Relaxed structures from a DFT study of a neutral P atom on Si's site in H-covered Si(111)

They can include metastable forms and reference structures, such as a clean host or a free molecule. Learned potentials proposed many of the starting structures, and made any amorphous part.

A slab (H18PSi107), relaxed in r2SCAN+rVV10 with the first 27 atoms held:
126
Lattice="11.5311 0 0 -5.7655 9.9862 0 0 0 32.5" pbc="T T F"
H 0 2.219 6
H 3.844 2.219 6
H 7.687 2.219 6
H -1.922 5.548 6
H 1.922 5.548 6
H 5.766 5.548 6
H -3.844 8.877 6
H 0 8.877 6
H 3.844 8.877 6
Si 0 2.219 7.49
Si 3.844 2.219 7.49
Si 7.687 2.219 7.49
Si -1.922 5.548 7.49
Si 1.922 5.548 7.49
Si 5.766 5.548 7.49
Si -3.844 8.877 7.49
Si 0 8.877 7.49
Si 3.844 8.877 7.49
Si 1.922 1.11 8.275
Si 5.766 1.11 8.275
Si 9.609 1.11 8.275
Si 0 4.438 8.275
Si 3.844 4.438 8.275
Si 7.687 4.438 8.275
Si -1.922 7.767 8.275
Si 1.922 7.767 8.275
Si 5.766 7.767 8.275
Si 1.924 1.109 10.624
Si 5.768 1.109 10.624
Si 9.611 1.108 10.624
Si 0.002 4.437 10.624
Si 3.846 4.437 10.624
Si 7.689 4.437 10.624
Si -1.92 7.766 10.624
Si 1.924 7.766 10.624
Si 5.767 7.766 10.624
Si -1.919 3.327 11.41
Si 1.925 3.327 11.409
Si 5.769 3.327 11.41
Si -3.841 6.656 11.409
Si 0.003 6.656 11.409
Si 3.846 6.656 11.409
Si -5.762 9.984 11.409
Si -1.919 9.985 11.409
Si 1.925 9.985 11.41
Si -1.915 3.325 13.763
Si 1.928 3.325 13.762
Si 5.772 3.325 13.764
Si -3.837 6.654 13.762
Si 0.006 6.654 13.762
Si 3.851 6.654 13.762
Si -5.757 9.982 13.762
Si -1.916 9.982 13.762
Si 1.929 9.982 13.763
Si 0.008 2.213 14.545
Si 3.851 2.214 14.546
Si 7.696 2.214 14.548
Si -1.915 5.544 14.545
Si 1.93 5.543 14.545
Si 5.774 5.544 14.546
Si -3.835 8.871 14.547
Si 0.007 8.873 14.545
Si 3.853 8.872 14.545
Si 0.013 2.208 16.898
Si 3.857 2.21 16.899
Si 7.701 2.211 16.901
Si -1.911 5.541 16.898
Si 1.934 5.541 16.898
Si 5.78 5.541 16.899
Si -3.83 8.869 16.901
Si 0.011 8.871 16.898
Si 3.86 8.871 16.898
Si 1.937 1.1 17.682
Si 5.781 1.101 17.68
Si 9.626 1.1 17.681
Si 0.014 4.427 17.669
Si 3.86 4.429 17.672
Si 7.702 4.429 17.68
Si -1.905 7.757 17.681
Si 1.938 7.761 17.669
Si 5.782 7.759 17.682
Si 1.946 1.086 20.037
Si 5.79 1.097 20.032
Si 9.635 1.095 20.033
Si 0.013 4.418 20.018
Si 3.871 4.423 20.022
Si 7.71 4.423 20.032
Si -1.904 7.757 20.035
Si 1.946 7.766 20.018
Si 5.798 7.758 20.037
Si -1.898 3.308 20.81
Si 1.946 3.314 20.775
Si 5.793 3.313 20.811
Si -3.815 6.636 20.818
Si 0.036 6.637 20.771
Si 3.869 6.644 20.775
Si -5.739 9.971 20.819
Si -1.889 9.972 20.818
Si 1.951 9.976 20.81
Si 1.931 3.269 23.118
Si 0.014 6.649 23.115
Si 3.9 6.679 23.118
Si -1.899 3.302 23.16
Si 5.798 3.31 23.161
Si -3.809 6.643 23.169
Si -5.729 9.965 23.169
Si -1.892 9.963 23.169
Si 1.956 9.98 23.16
P 1.966 5.522 23.71
Si 0.018 2.201 23.934
Si 3.881 2.211 23.931
Si 7.717 2.203 23.938
Si -1.874 5.509 23.933
Si 5.791 5.52 23.931
Si -3.809 8.857 23.942
Si 0.057 8.855 23.933
Si 3.868 8.87 23.934
H 1.972 5.518 25.127
H 0.063 2.221 25.429
H 3.847 2.228 25.427
H 7.725 2.198 25.435
H -1.829 5.531 25.428
H 5.76 5.542 25.427
H 0.061 8.805 25.429
H 3.874 8.821 25.429
H -3.803 8.854 25.439

A slab (H18PSi107), relaxed in r2SCAN+rVV10 with the first 27 atoms held:
126
Lattice="11.5311 0 0 -5.7655 9.9862 0 0 0 32.5" pbc="T T F"
H 0 2.219 6
H 3.844 2.219 6
H 7.687 2.219 6
H -1.922 5.548 6
H 1.922 5.548 6
H 5.766 5.548 6
H -3.844 8.877 6
H 0 8.877 6
H 3.844 8.877 6
Si 0 2.219 7.49
Si 3.844 2.219 7.49
Si 7.687 2.219 7.49
Si -1.922 5.548 7.49
Si 1.922 5.548 7.49
Si 5.766 5.548 7.49
Si -3.844 8.877 7.49
Si 0 8.877 7.49
Si 3.844 8.877 7.49
Si 1.922 1.11 8.275
Si 5.766 1.11 8.275
Si 9.609 1.11 8.275
Si 0 4.438 8.275
Si 3.844 4.438 8.275
Si 7.687 4.438 8.275
Si -1.922 7.767 8.275
Si 1.922 7.767 8.275
Si 5.766 7.767 8.275
Si 1.924 1.108 10.624
Si 5.768 1.108 10.624
Si 9.611 1.108 10.624
Si 0.002 4.437 10.624
Si 3.846 4.437 10.624
Si 7.689 4.437 10.625
Si -1.92 7.766 10.625
Si 1.924 7.766 10.624
Si 5.768 7.765 10.624
Si -1.919 3.327 11.409
Si 1.925 3.327 11.409
Si 5.769 3.327 11.409
Si -3.841 6.656 11.411
Si 0.003 6.655 11.409
Si 3.847 6.656 11.409
Si -5.762 9.984 11.409
Si -1.919 9.984 11.409
Si 1.925 9.984 11.408
Si -1.915 3.324 13.762
Si 1.929 3.325 13.763
Si 5.772 3.324 13.762
Si -3.837 6.653 13.766
Si 0.007 6.654 13.762
Si 3.85 6.653 13.762
Si -5.759 9.982 13.762
Si -1.915 9.983 13.762
Si 1.929 9.982 13.761
Si 0.008 2.214 14.545
Si 3.852 2.214 14.546
Si 7.696 2.214 14.544
Si -1.912 5.542 14.545
Si 1.93 5.543 14.545
Si 5.772 5.542 14.546
Si -3.835 8.874 14.546
Si 0.009 8.872 14.544
Si 3.852 8.872 14.545
Si 0.012 2.21 16.899
Si 3.858 2.211 16.9
Si 7.701 2.211 16.897
Si -1.907 5.54 16.899
Si 1.936 5.542 16.899
Si 5.779 5.541 16.899
Si -3.831 8.869 16.899
Si 0.014 8.869 16.897
Si 3.858 8.869 16.897
Si 1.938 1.104 17.678
Si 5.782 1.1 17.676
Si 9.624 1.098 17.677
Si 0.02 4.427 17.675
Si 3.857 4.428 17.678
Si 7.703 4.428 17.674
Si -1.905 7.758 17.674
Si 1.939 7.76 17.677
Si 5.782 7.757 17.674
Si 1.942 1.076 20.034
Si 5.793 1.094 20.027
Si 9.631 1.093 20.029
Si 0.006 4.435 20.03
Si 3.882 4.438 20.034
Si 7.712 4.429 20.023
Si -1.901 7.751 20.024
Si 1.948 7.757 20.029
Si 5.793 7.751 20.023
Si 1.951 3.312 20.743
Si -1.9 3.309 20.803
Si 5.8 3.31 20.8
Si -3.816 6.641 20.81
Si 0.028 6.649 20.803
Si 3.876 6.651 20.802
Si -5.743 9.961 20.802
Si -1.888 9.965 20.8
Si 1.95 9.97 20.811
P 1.948 3.313 23.047
Si 5.797 3.33 23.147
Si 3.895 6.641 23.147
Si -5.725 9.95 23.147
Si -1.907 9.959 23.147
Si -1.888 3.322 23.152
Si -3.808 6.637 23.16
Si 0.023 6.632 23.152
Si 1.956 9.967 23.161
Si 0.072 2.199 23.84
Si 3.84 2.222 23.848
Si 1.976 5.495 23.84
Si 7.722 2.192 23.933
Si -1.887 5.529 23.932
Si 5.807 5.535 23.929
Si -3.812 8.848 23.929
Si 0.041 8.861 23.933
Si 3.874 8.859 23.931
H 0.281 2.313 25.316
H 3.648 2.333 25.325
H 1.981 5.257 25.315
H 7.724 2.2 25.429
H -1.872 5.52 25.428
H 5.797 5.524 25.425
H 3.893 8.848 25.426
H -3.806 8.862 25.425
H 0.034 8.855 25.429

A slab (H18PSi107), relaxed in r2SCAN+rVV10 with the first 27 atoms held:
126
Lattice="11.5311 0 0 -5.7655 9.9862 0 0 0 32.5" pbc="T T F"
H 0 2.219 6
H 3.844 2.219 6
H 7.687 2.219 6
H -1.922 5.548 6
H 1.922 5.548 6
H 5.766 5.548 6
H -3.844 8.877 6
H 0 8.877 6
H 3.844 8.877 6
Si 0 2.219 7.49
Si 3.844 2.219 7.49
Si 7.687 2.219 7.49
Si -1.922 5.548 7.49
Si 1.922 5.548 7.49
Si 5.766 5.548 7.49
Si -3.844 8.877 7.49
Si 0 8.877 7.49
Si 3.844 8.877 7.49
Si 1.922 1.11 8.275
Si 5.766 1.11 8.275
Si 9.609 1.11 8.275
Si 0 4.438 8.275
Si 3.844 4.438 8.275
Si 7.687 4.438 8.275
Si -1.922 7.767 8.275
Si 1.922 7.767 8.275
Si 5.766 7.767 8.275
Si 1.925 1.108 10.624
Si 5.768 1.108 10.624
Si 9.612 1.108 10.624
Si 0.003 4.437 10.624
Si 3.847 4.437 10.624
Si 7.69 4.438 10.625
Si -1.92 7.765 10.625
Si 1.925 7.765 10.624
Si 5.77 7.764 10.625
Si -1.918 3.327 11.408
Si 1.926 3.327 11.407
Si 5.769 3.327 11.409
Si -3.839 6.655 11.417
Si 0.003 6.655 11.408
Si 3.848 6.655 11.408
Si -5.761 9.983 11.408
Si -1.918 9.984 11.409
Si 1.926 9.984 11.407
Si -1.915 3.324 13.76
Si 1.929 3.325 13.76
Si 5.774 3.324 13.762
Si -3.836 6.653 13.775
Si 0.008 6.654 13.761
Si 3.853 6.654 13.76
Si -5.758 9.98 13.76
Si -1.914 9.982 13.762
Si 1.93 9.981 13.76
Si 0.009 2.213 14.538
Si 3.852 2.214 14.541
Si 7.697 2.212 14.541
Si -1.907 5.539 14.549
Si 1.932 5.543 14.538
Si 0.011 8.872 14.542
Si 3.853 8.871 14.542
Si 5.771 5.54 14.55
Si -3.834 8.876 14.55
Si 0.01 2.205 16.89
Si 3.863 2.208 16.893
Si 7.704 2.208 16.893
Si -1.904 5.537 16.905
Si 1.939 5.546 16.89
Si 5.782 5.537 16.906
Si -3.826 8.868 16.906
Si 0.019 8.868 16.893
Si 3.861 8.867 16.894
Si 1.94 1.109 17.669
Si 5.787 1.097 17.674
Si 9.626 1.094 17.674
Si 0.034 4.419 17.663
Si 3.854 4.423 17.669
Si 7.708 4.423 17.672
Si -1.898 7.757 17.672
Si 1.944 7.76 17.674
Si 5.785 7.756 17.675
Si 1.929 1.078 20.023
Si 5.794 1.093 20.023
Si 9.629 1.087 20.024
Si 0.026 4.423 20.016
Si 3.875 4.448 20.023
Si 7.717 4.428 20.018
Si -1.898 7.747 20.018
Si 5.799 7.748 20.02
Si 1.951 7.762 20.023
P 1.961 3.307 20.733
Si -1.887 3.295 20.815
Si 5.796 3.303 20.812
Si -3.812 6.639 20.811
Si 0.047 6.645 20.814
Si 3.871 6.655 20.813
Si -5.75 9.964 20.813
Si -1.884 9.973 20.812
Si 1.95 9.97 20.814
Si 1.959 3.308 23.03
Si -1.892 3.312 23.161
Si 5.81 3.314 23.159
Si -3.807 6.636 23.161
Si 0.029 6.64 23.161
Si 3.889 6.644 23.158
Si -5.731 9.954 23.158
Si -1.887 9.955 23.159
Si 1.959 9.965 23.163
Si 0.055 2.202 23.843
Si 3.87 2.204 23.847
Si 1.964 5.509 23.843
Si 7.726 2.194 23.927
Si -1.885 5.527 23.925
Si 5.805 5.529 23.924
Si -3.807 8.852 23.923
Si 0.042 8.856 23.927
Si 3.879 8.856 23.929
H 0.205 2.28 25.33
H 3.727 2.287 25.334
H 1.971 5.339 25.33
H 7.728 2.201 25.423
H -1.875 5.522 25.421
H 5.802 5.524 25.419
H -3.804 8.858 25.419
H 0.036 8.851 25.423
H 3.888 8.851 25.425

A slab (H18PSi107), relaxed in r2SCAN+rVV10 with the first 27 atoms held:
126
Lattice="11.5311 0 0 -5.7655 9.9862 0 0 0 32.5" pbc="T T F"
H 0 2.219 6
H 3.844 2.219 6
H 7.687 2.219 6
H -1.922 5.548 6
H 1.922 5.548 6
H 5.766 5.548 6
H -3.844 8.877 6
H 0 8.877 6
H 3.844 8.877 6
Si 0 2.219 7.49
Si 3.844 2.219 7.49
Si 7.687 2.219 7.49
Si -1.922 5.548 7.49
Si 1.922 5.548 7.49
Si 5.766 5.548 7.49
Si -3.844 8.877 7.49
Si 0 8.877 7.49
Si 3.844 8.877 7.49
Si 1.922 1.11 8.275
Si 5.766 1.11 8.275
Si 9.609 1.11 8.275
Si 0 4.438 8.275
Si 3.844 4.438 8.275
Si 7.687 4.438 8.275
Si -1.922 7.767 8.275
Si 1.922 7.767 8.275
Si 5.766 7.767 8.275
Si 1.924 1.109 10.624
Si 5.768 1.108 10.622
Si 9.612 1.108 10.624
Si 0.003 4.437 10.623
Si 3.846 4.437 10.624
Si 7.69 4.437 10.624
Si -1.919 7.765 10.624
Si 1.924 7.765 10.624
Si 5.768 7.766 10.63
Si 0.004 0.001 11.412
Si -1.917 3.327 11.408
Si 1.925 3.327 11.408
Si 5.769 3.326 11.406
Si -3.837 6.654 11.412
Si 0.004 6.654 11.408
Si 3.844 6.653 11.412
Si -1.918 9.984 11.406
Si 1.926 9.984 11.406
Si 0.007 0.001 13.767
Si -1.915 3.323 13.761
Si 1.929 3.324 13.762
Si 5.774 3.324 13.757
Si -3.831 6.65 13.766
Si 0.008 6.654 13.761
Si 3.847 6.651 13.767
Si -1.913 9.982 13.757
Si 1.93 9.981 13.757
Si 3.854 2.213 14.537
Si 7.697 2.212 14.539
Si -1.902 5.537 14.549
Si 5.775 5.541 14.536
Si -3.833 8.872 14.536
Si 0.011 8.872 14.539
Si 3.853 8.871 14.537
Si 0.009 2.225 14.553
Si 1.922 5.537 14.553
Si 0.015 2.202 16.914
Si 3.863 2.208 16.887
Si 7.703 2.207 16.889
Si -1.913 5.543 16.91
Si 1.944 5.543 16.914
Si 5.782 5.542 16.885
Si -3.83 8.865 16.885
Si 0.019 8.869 16.889
Si 3.864 8.865 16.885
Si 1.948 1.093 17.662
Si 5.786 1.097 17.669
Si 9.625 1.09 17.664
Si 0.02 4.427 17.683
Si 3.871 4.424 17.662
Si 7.701 4.423 17.663
Si -1.902 7.762 17.663
Si 1.946 7.764 17.664
Si 5.786 7.755 17.668
Si 1.933 1.087 20.006
Si 5.793 1.094 20.017
Si 9.644 1.078 20.007
P 0.022 4.426 20.019
Si 3.868 4.44 20.006
Si 7.717 4.433 20.008
Si -1.903 7.744 20.008
Si 5.796 7.75 20.016
Si 1.966 7.753 20.007
Si -1.884 3.294 20.773
Si 1.944 3.316 20.781
Si 5.796 3.307 20.804
Si -3.814 6.64 20.806
Si 0.049 6.642 20.773
Si 3.882 6.646 20.804
Si -5.736 9.959 20.804
Si -1.888 9.971 20.804
Si 1.949 9.971 20.801
Si -1.867 3.315 23.125
Si 1.938 3.319 23.133
Si 5.803 3.314 23.149
Si 0.04 6.617 23.125
Si -1.89 9.962 23.149
Si 1.962 9.963 23.147
Si -3.808 6.637 23.156
Si 3.884 6.639 23.153
Si -5.73 9.96 23.153
Si 0.037 2.193 23.905
Si 3.873 2.202 23.881
Si 7.735 2.203 23.881
Si -1.881 5.524 23.9
Si 1.963 5.528 23.905
Si 5.804 5.527 23.919
Si 0.039 8.844 23.881
Si -3.806 8.854 23.918
Si 3.882 8.855 23.917
H 0.04 2.214 25.401
H 3.828 2.228 25.376
H 7.785 2.226 25.377
H -1.851 5.507 25.395
H 1.946 5.515 25.401
H 5.806 5.523 25.414
H 0.043 8.788 25.376
H -3.802 8.855 25.414
H 3.883 8.854 25.413

A slab (H18PSi107), relaxed in r2SCAN+rVV10 with the first 27 atoms held:
126
Lattice="11.5311 0 0 -5.7655 9.9862 0 0 0 32.5" pbc="T T F"
H 0 2.219 6
H 3.844 2.219 6
H 7.687 2.219 6
H -1.922 5.548 6
H 1.922 5.548 6
H 5.766 5.548 6
H -3.844 8.877 6
H 0 8.877 6
H 3.844 8.877 6
Si 0 2.219 7.49
Si 3.844 2.219 7.49
Si 7.687 2.219 7.49
Si -1.922 5.548 7.49
Si 1.922 5.548 7.49
Si 5.766 5.548 7.49
Si -3.844 8.877 7.49
Si 0 8.877 7.49
Si 3.844 8.877 7.49
Si 1.922 1.11 8.275
Si 5.766 1.11 8.275
Si 9.609 1.11 8.275
Si 0 4.438 8.275
Si 3.844 4.438 8.275
Si 7.687 4.438 8.275
Si -1.922 7.767 8.275
Si 1.922 7.767 8.275
Si 5.766 7.767 8.275
Si 1.926 1.096 10.634
Si 5.774 1.105 10.619
Si 9.614 1.104 10.62
Si -0.004 4.441 10.632
Si 3.857 4.441 10.634
Si 7.693 4.439 10.619
Si -1.92 7.762 10.619
Si 1.929 7.766 10.62
Si 5.774 7.762 10.618
Si 1.931 3.324 11.408
Si 5.779 3.321 11.395
Si 9.613 3.321 11.396
Si -3.835 6.653 11.402
Si 0.009 6.659 11.396
Si 3.855 6.659 11.396
Si -1.908 9.978 11.394
Si 1.931 9.981 11.401
Si 5.77 9.975 11.396
Si -1.902 3.33 13.74
P 1.933 3.322 13.746
Si 5.777 3.336 13.739
Si -3.825 6.647 13.748
Si 0.008 6.64 13.741
Si 3.875 6.647 13.74
Si -5.741 9.964 13.74
Si -1.923 9.972 13.739
Si 1.938 9.977 13.748
Si 0.028 2.194 14.513
Si 3.856 2.212 14.519
Si 7.707 2.204 14.532
Si -1.904 5.537 14.534
Si 1.958 5.537 14.513
Si 5.792 5.542 14.533
Si -3.825 8.857 14.533
Si 0.023 8.868 14.532
Si 3.86 8.867 14.529
Si 0.046 2.211 16.87
Si 3.853 2.214 16.876
Si 7.716 2.208 16.877
Si -1.895 5.532 16.882
Si 1.952 5.512 16.87
Si 5.796 5.534 16.881
Si -3.817 8.857 16.881
Si 0.024 8.858 16.877
Si 3.875 8.859 16.874
Si 5.792 1.094 17.638
Si 9.646 1.095 17.636
Si 1.953 7.742 17.636
Si 1.953 1.086 17.663
Si 0.029 4.421 17.66
Si 3.88 4.423 17.663
Si 7.718 4.422 17.662
Si -1.892 7.749 17.662
Si 5.797 7.749 17.661
Si 1.96 1.089 20.014
Si 5.796 1.092 19.994
Si 9.655 1.092 19.993
Si 0.04 4.415 20.011
Si 3.881 4.416 20.014
Si 7.725 4.418 20.012
Si -1.885 7.745 20.012
Si 1.96 7.736 19.993
Si 5.804 7.745 20.012
Si -1.882 3.305 20.79
Si 1.962 3.306 20.798
Si 5.805 3.306 20.793
Si -3.805 6.635 20.797
Si 0.04 6.634 20.79
Si 3.883 6.636 20.792
Si -5.727 9.964 20.792
Si -1.882 9.963 20.793
Si 1.962 9.963 20.76
Si -1.879 3.304 23.142
Si 1.964 3.304 23.15
Si 5.807 3.304 23.144
Si -3.802 6.633 23.148
Si 0.043 6.633 23.142
Si 3.885 6.633 23.144
Si -5.724 9.963 23.144
Si -1.879 9.963 23.144
Si 1.964 9.962 23.115
Si 0.042 2.194 23.908
Si 3.888 2.194 23.909
Si 7.731 2.189 23.895
Si -1.878 5.522 23.905
Si 1.964 5.524 23.908
Si 5.807 5.523 23.906
Si -3.801 8.853 23.906
Si 0.048 8.854 23.895
Si 3.881 8.855 23.895
H 0.04 2.193 25.404
H 3.891 2.192 25.404
H 7.734 2.17 25.39
H -1.872 5.519 25.4
H 1.964 5.527 25.404
H 5.805 5.521 25.402
H -3.8 8.856 25.402
H 0.066 8.86 25.39
H 3.866 8.864 25.391

A slab (H17PSi107), relaxed in r2SCAN+rVV10 with the first 27 atoms held:
125
Lattice="11.5311 0 0 -5.7655 9.9862 0 0 0 32.5" pbc="T T F"
H 0 2.219 6
H 3.844 2.219 6
H 7.687 2.219 6
H -1.922 5.548 6
H 1.922 5.548 6
H 5.766 5.548 6
H -3.844 8.877 6
H 0 8.877 6
H 3.844 8.877 6
Si 0 2.219 7.49
Si 3.844 2.219 7.49
Si 7.687 2.219 7.49
Si -1.922 5.548 7.49
Si 1.922 5.548 7.49
Si 5.766 5.548 7.49
Si -3.844 8.877 7.49
Si 0 8.877 7.49
Si 3.844 8.877 7.49
Si 1.922 1.11 8.275
Si 5.766 1.11 8.275
Si 9.609 1.11 8.275
Si 0 4.438 8.275
Si 3.844 4.438 8.275
Si 7.687 4.438 8.275
Si -1.922 7.767 8.275
Si 1.922 7.767 8.275
Si 5.766 7.767 8.275
Si 1.922 1.109 10.624
Si 5.766 1.109 10.625
Si 9.61 1.109 10.625
Si 0 4.438 10.624
Si 3.844 4.438 10.624
Si 7.688 4.438 10.625
Si -1.921 7.767 10.624
Si 1.922 7.767 10.624
Si 5.766 7.767 10.624
Si 0.002 -0.001 11.41
Si 3.844 -0.001 11.41
Si 7.688 -0.001 11.411
Si -1.921 3.328 11.411
Si 1.923 3.328 11.41
Si 5.767 3.328 11.411
Si -3.843 6.658 11.41
Si 0.001 6.657 11.41
Si 3.845 6.657 11.41
Si -1.92 3.328 13.764
Si 1.923 3.327 13.763
Si 5.767 3.328 13.765
Si -3.842 6.658 13.763
Si 0.001 6.657 13.763
Si 3.846 6.657 13.763
Si -5.763 9.985 13.763
Si -1.922 9.985 13.763
Si 1.923 9.985 13.765
Si 0.002 2.217 14.548
Si 3.845 2.217 14.548
Si 7.689 2.218 14.55
Si -1.921 5.548 14.548
Si 1.924 5.547 14.546
Si 5.768 5.548 14.548
Si 0.001 8.876 14.548
Si 3.847 8.875 14.548
Si -3.842 8.876 14.554
Si 0.003 2.216 16.902
Si 3.846 2.215 16.902
Si 7.69 2.217 16.904
Si -1.921 5.548 16.902
Si 1.924 5.546 16.898
Si 5.77 5.548 16.901
Si -3.841 8.875 16.911
Si 0.001 8.875 16.902
Si 3.848 8.875 16.902
Si 1.925 1.109 17.695
Si 5.768 1.107 17.689
Si 9.613 1.107 17.689
Si 0.002 4.436 17.679
Si 3.848 4.436 17.679
Si 7.69 4.437 17.689
Si -1.918 7.764 17.695
Si 1.925 7.766 17.679
Si 5.767 7.764 17.695
Si 5.769 1.108 20.042
Si 9.613 1.107 20.042
Si 0.002 4.435 20.029
Si 3.849 4.436 20.029
Si 7.691 4.436 20.043
Si 1.925 7.767 20.029
Si 1.925 1.11 20.052
Si -1.916 7.764 20.052
Si 5.767 7.764 20.052
Si -1.917 3.327 20.827
Si 1.926 3.338 20.822
Si 5.768 3.327 20.827
Si 0.014 6.649 20.822
Si 3.838 6.649 20.822
Si -3.839 6.654 20.833
Si -5.762 9.984 20.834
Si -1.917 9.984 20.834
Si 1.926 9.982 20.827
Si -1.918 3.326 23.179
Si 5.771 3.326 23.18
Si 1.927 3.421 23.172
Si 0.087 6.607 23.172
Si 3.766 6.607 23.172
Si -3.839 6.653 23.186
Si -5.762 9.984 23.186
Si -1.916 9.984 23.186
Si 1.926 9.984 23.18
Si 0.02 2.244 23.939
Si 3.834 2.244 23.94
Si 7.693 2.216 23.944
Si -1.885 5.544 23.939
Si 5.739 5.544 23.94
Si 0.022 8.847 23.94
Si 3.832 8.847 23.94
Si -3.839 8.874 23.944
P 1.927 5.545 24.071
H 0.02 2.247 25.435
H 3.834 2.247 25.435
H 7.693 2.216 25.439
H -1.882 5.542 25.435
H 5.737 5.543 25.435
H 0.025 8.845 25.435
H 3.83 8.845 25.435
H -3.838 8.874 25.44
